Relaxed structures from a DFT study of SiH2F adsorbed on Mo/Si-terminated tetragonal MoSi2(110)

They can include metastable forms and reference structures, such as a clean host or a free molecule. Learned potentials proposed many of the starting structures, and made any amorphous part.

A slab (FH2Mo28Si57), relaxed in rev-vdW-DF2 with the first 42 atoms held:
88
Lattice="12.0174 0 0 -6.0044 10.4182 0 0 0 22.5" pbc="T T F"
Si 10.746 0.245 6
Mo 8.155 0.744 6
Si 5.564 1.243 6
Si 3.021 1.733 6
Mo 0.43 2.232 6
Si 9.857 2.732 6
Si 7.314 3.222 6
Mo 4.723 3.721 6
Si 2.132 4.22 6
Si -0.411 4.71 6
Mo -3.002 5.209 6
Si 6.424 5.708 6
Si 3.881 6.198 6
Mo 1.29 6.697 6
Si -1.301 7.197 6
Si -3.844 7.686 6
Mo 5.583 8.186 6
Si 2.992 8.685 6
Si 0.449 9.175 6
Mo -2.142 9.674 6
Si -4.733 10.173 6
Mo 0 0 8.274
Si 9.426 0.499 8.274
Si 6.884 0.989 8.274
Mo 4.293 1.488 8.274
Si 1.702 1.988 8.274
Si -0.841 2.477 8.274
Mo 8.585 2.977 8.274
Si 5.994 3.476 8.274
Si 3.451 3.966 8.274
Mo 0.86 4.465 8.274
Si -1.731 4.964 8.274
Si 7.744 5.454 8.274
Mo 5.153 5.953 8.274
Si 2.562 6.452 8.274
Si 0.019 6.942 8.274
Mo -2.572 7.441 8.274
Si 6.854 7.941 8.274
Si 4.312 8.431 8.274
Mo 1.721 8.93 8.274
Si -0.871 9.429 8.274
Si -3.413 9.919 8.274
Mo 8.159 0.736 10.502
Mo 0.433 2.233 10.506
Mo 4.722 3.72 10.512
Mo 1.294 6.696 10.505
Mo 5.577 8.191 10.509
Mo -2.141 9.672 10.522
Si 10.747 0.248 10.562
Si 5.571 1.245 10.56
Si 3.021 1.735 10.562
Si 9.857 2.729 10.568
Si 7.313 3.218 10.582
Si 2.136 4.216 10.562
Si -0.411 4.713 10.572
Mo -3.006 5.227 10.586
Si 6.422 5.715 10.583
Si 3.874 6.199 10.558
Si -1.287 7.201 10.565
Si -3.856 7.693 10.575
Si 2.995 8.684 10.563
Si 0.448 9.176 10.57
Si -4.728 10.174 10.573
Mo -0.002 0.009 12.722
Mo 4.295 1.487 12.71
Mo 8.591 2.934 12.728
Mo 0.869 4.458 12.717
Mo 5.131 5.962 12.711
Mo 1.726 8.928 12.714
Si 9.408 0.484 12.8
Si 6.917 0.981 12.803
Si 1.683 1.985 12.802
Si -0.817 2.47 12.806
Si 5.94 3.46 12.832
Si 3.469 3.968 12.817
Si -1.703 4.944 12.846
Si 2.537 6.448 12.813
Si 0.07 6.943 12.824
Mo -2.541 7.49 12.778
Si 6.812 7.946 12.813
Si 4.332 8.432 12.813
Si -0.888 9.451 12.827
Si -3.383 9.933 12.844
Si 7.655 5.337 12.984
H -2.311 7.561 14.598
Si -3.316 6.222 14.876
H -2.495 5.368 15.781
F 7.647 6.973 15.864

A slab (FH2Mo28Si57), relaxed in rev-vdW-DF2 with the first 42 atoms held:
88
Lattice="12.0174 0 0 -6.0044 10.4182 0 0 0 22.5" pbc="T T F"
Si 10.746 0.245 6
Mo 8.155 0.744 6
Si 5.564 1.243 6
Si 3.021 1.733 6
Mo 0.43 2.232 6
Si 9.857 2.732 6
Si 7.314 3.222 6
Mo 4.723 3.721 6
Si 2.132 4.22 6
Si -0.411 4.71 6
Mo -3.002 5.209 6
Si 6.424 5.708 6
Si 3.881 6.198 6
Mo 1.29 6.697 6
Si -1.301 7.197 6
Si -3.844 7.686 6
Mo 5.583 8.186 6
Si 2.992 8.685 6
Si 0.449 9.175 6
Mo -2.142 9.674 6
Si -4.733 10.173 6
Mo 0 0 8.274
Si 9.426 0.499 8.274
Si 6.884 0.989 8.274
Mo 4.293 1.488 8.274
Si 1.702 1.988 8.274
Si -0.841 2.477 8.274
Mo 8.585 2.977 8.274
Si 5.994 3.476 8.274
Si 3.451 3.966 8.274
Mo 0.86 4.465 8.274
Si -1.731 4.964 8.274
Si 7.744 5.454 8.274
Mo 5.153 5.953 8.274
Si 2.562 6.452 8.274
Si 0.019 6.942 8.274
Mo -2.572 7.441 8.274
Si 6.854 7.941 8.274
Si 4.312 8.431 8.274
Mo 1.721 8.93 8.274
Si -0.871 9.429 8.274
Si -3.413 9.919 8.274
Mo 8.16 0.746 10.509
Mo 0.431 2.248 10.535
Mo 4.73 3.719 10.536
Si -0.423 4.712 10.54
Mo 9.011 5.209 10.506
Mo 1.286 6.682 10.538
Mo 5.588 8.191 10.506
Mo -2.138 9.664 10.505
Si 10.747 0.246 10.562
Si 5.566 1.237 10.563
Si 3.026 1.735 10.576
Si 9.859 2.731 10.573
Si 7.312 3.221 10.563
Si 2.156 4.215 10.615
Si 6.425 5.713 10.567
Si 3.885 6.194 10.578
Si -1.299 7.193 10.571
Si -3.846 7.687 10.563
Si 2.996 8.683 10.564
Si 0.449 9.175 10.565
Si -4.727 10.175 10.561
Mo 4.298 1.458 12.716
Mo 8.586 2.979 12.722
Mo 5.159 5.982 12.721
Mo -2.573 7.436 12.717
Mo 1.724 8.941 12.716
Mo -6.001 10.411 12.71
Si 9.408 0.505 12.807
Si 6.903 0.982 12.799
Si 1.69 1.97 12.828
Si -0.828 2.452 12.844
Si 6.012 3.473 12.828
Mo 0.817 4.466 12.799
Si -1.756 4.957 12.802
Si 7.764 5.458 12.808
Si 2.552 6.481 12.831
Si 0.032 6.973 12.831
Si 6.834 7.946 12.806
Si 4.334 8.44 12.808
Si -0.889 9.425 12.811
Si -3.393 9.908 12.803
Si 3.59 3.921 13.125
H 0.545 4.634 14.612
Si 2.185 4.359 14.947
H 2.563 5.55 15.765
F 1.997 3.139 16.003

A slab (FH2Mo28Si57), relaxed in rev-vdW-DF2 with the first 42 atoms held:
88
Lattice="12.0174 0 0 -6.0044 10.4182 0 0 0 22.5" pbc="T T F"
Si 10.746 0.245 6
Mo 8.155 0.744 6
Si 5.564 1.243 6
Si 3.021 1.733 6
Mo 0.43 2.232 6
Si 9.857 2.732 6
Si 7.314 3.222 6
Mo 4.723 3.721 6
Si 2.132 4.22 6
Si -0.411 4.71 6
Mo -3.002 5.209 6
Si 6.424 5.708 6
Si 3.881 6.198 6
Mo 1.29 6.697 6
Si -1.301 7.197 6
Si -3.844 7.686 6
Mo 5.583 8.186 6
Si 2.992 8.685 6
Si 0.449 9.175 6
Mo -2.142 9.674 6
Si -4.733 10.173 6
Mo 0 0 8.274
Si 9.426 0.499 8.274
Si 6.884 0.989 8.274
Mo 4.293 1.488 8.274
Si 1.702 1.988 8.274
Si -0.841 2.477 8.274
Mo 8.585 2.977 8.274
Si 5.994 3.476 8.274
Si 3.451 3.966 8.274
Mo 0.86 4.465 8.274
Si -1.731 4.964 8.274
Si 7.744 5.454 8.274
Mo 5.153 5.953 8.274
Si 2.562 6.452 8.274
Si 0.019 6.942 8.274
Mo -2.572 7.441 8.274
Si 6.854 7.941 8.274
Si 4.312 8.431 8.274
Mo 1.721 8.93 8.274
Si -0.871 9.429 8.274
Si -3.413 9.919 8.274
Mo 8.153 0.746 10.521
Mo 0.434 2.228 10.514
Mo 4.72 3.724 10.504
Mo 1.29 6.698 10.514
Mo 5.579 8.184 10.504
Mo -2.145 9.684 10.502
Si 10.742 0.244 10.571
Si 5.564 1.245 10.569
Si 3.018 1.737 10.564
Si 9.87 2.727 10.583
Si 7.301 3.217 10.561
Si 2.138 4.219 10.559
Si -0.412 4.703 10.592
Mo 9.02 5.192 10.582
Si 6.425 5.706 10.572
Si 3.878 6.202 10.563
Si -1.3 7.2 10.578
Si -3.844 7.69 10.564
Si 2.992 8.682 10.561
Si 0.442 9.175 10.559
Si -4.733 10.17 10.561
Mo 4.289 1.496 12.716
Mo 0.881 4.461 12.716
Mo 5.146 5.959 12.719
Mo -2.583 7.492 12.72
Mo 1.718 8.93 12.708
Mo 6.016 10.406 12.72
Si 9.406 0.467 12.835
Si 6.898 0.966 12.821
Si 1.679 1.986 12.815
Si -0.805 2.465 12.831
Mo 8.557 2.905 12.78
Si 5.955 3.474 12.824
Si 3.478 3.971 12.805
Si 7.728 5.471 12.841
Si 2.545 6.449 12.818
Si 0.072 6.969 12.834
Si 6.832 7.947 12.799
Si 4.332 8.432 12.801
Si -0.904 9.442 12.8
Si -3.393 9.945 12.804
Si -1.637 5.124 13.016
H 8.414 2.748 14.597
Si 9.523 4.011 14.87
H -1.432 3.349 15.686
F 8.618 4.836 15.938

A slab (FH2Mo28Si57), relaxed in rev-vdW-DF2 with the first 42 atoms held:
88
Lattice="12.0174 0 0 -6.0044 10.4182 0 0 0 22.5" pbc="T T F"
Si 10.746 0.245 6
Mo 8.155 0.744 6
Si 5.564 1.243 6
Si 3.021 1.733 6
Mo 0.43 2.232 6
Si 9.857 2.732 6
Si 7.314 3.222 6
Mo 4.723 3.721 6
Si 2.132 4.22 6
Si -0.411 4.71 6
Mo -3.002 5.209 6
Si 6.424 5.708 6
Si 3.881 6.198 6
Mo 1.29 6.697 6
Si -1.301 7.197 6
Si -3.844 7.686 6
Mo 5.583 8.186 6
Si 2.992 8.685 6
Si 0.449 9.175 6
Mo -2.142 9.674 6
Si -4.733 10.173 6
Mo 0 0 8.274
Si 9.426 0.499 8.274
Si 6.884 0.989 8.274
Mo 4.293 1.488 8.274
Si 1.702 1.988 8.274
Si -0.841 2.477 8.274
Mo 8.585 2.977 8.274
Si 5.994 3.476 8.274
Si 3.451 3.966 8.274
Mo 0.86 4.465 8.274
Si -1.731 4.964 8.274
Si 7.744 5.454 8.274
Mo 5.153 5.953 8.274
Si 2.562 6.452 8.274
Si 0.019 6.942 8.274
Mo -2.572 7.441 8.274
Si 6.854 7.941 8.274
Si 4.312 8.431 8.274
Mo 1.721 8.93 8.274
Si -0.871 9.429 8.274
Si -3.413 9.919 8.274
Mo 8.156 0.746 10.518
Mo 0.431 2.231 10.516
Mo 4.723 3.719 10.518
Mo -3.002 5.212 10.527
Mo 1.296 6.695 10.515
Mo 5.577 8.188 10.514
Mo -2.143 9.673 10.524
Si 10.747 0.245 10.57
Si 5.566 1.242 10.569
Si 3.021 1.732 10.568
Si 9.858 2.732 10.568
Si 7.314 3.224 10.569
Si 2.132 4.219 10.571
Si -0.41 4.71 10.573
Si 6.425 5.708 10.576
Si 3.883 6.197 10.571
Si -1.287 7.195 10.565
Si -3.858 7.69 10.557
Si 2.99 8.685 10.572
Si 0.45 9.175 10.572
Si -4.732 10.172 10.576
Mo 4.293 1.484 12.72
Mo 8.589 2.98 12.721
Mo 0.86 4.462 12.728
Mo 5.154 5.953 12.727
Mo -2.563 7.441 12.73
Mo 1.719 8.932 12.728
Mo 6.011 10.414 12.727
Si 9.405 0.499 12.821
Si 6.908 0.989 12.823
Si 1.679 1.98 12.82
Si -0.817 2.476 12.819
Si 5.973 3.481 12.823
Si 3.475 3.966 12.822
Si -1.757 4.969 12.838
Si 2.532 6.458 12.827
Si 0.032 6.942 12.832
Si 6.84 7.939 12.82
Si 4.339 8.424 12.826
Si -0.899 9.431 12.836
Si 7.783 5.455 12.854
Si -3.376 9.907 12.853
Si -2.453 7.396 15.307
H -1.807 6.182 15.924
F -1.578 8.646 15.928
H -3.791 7.507 15.992
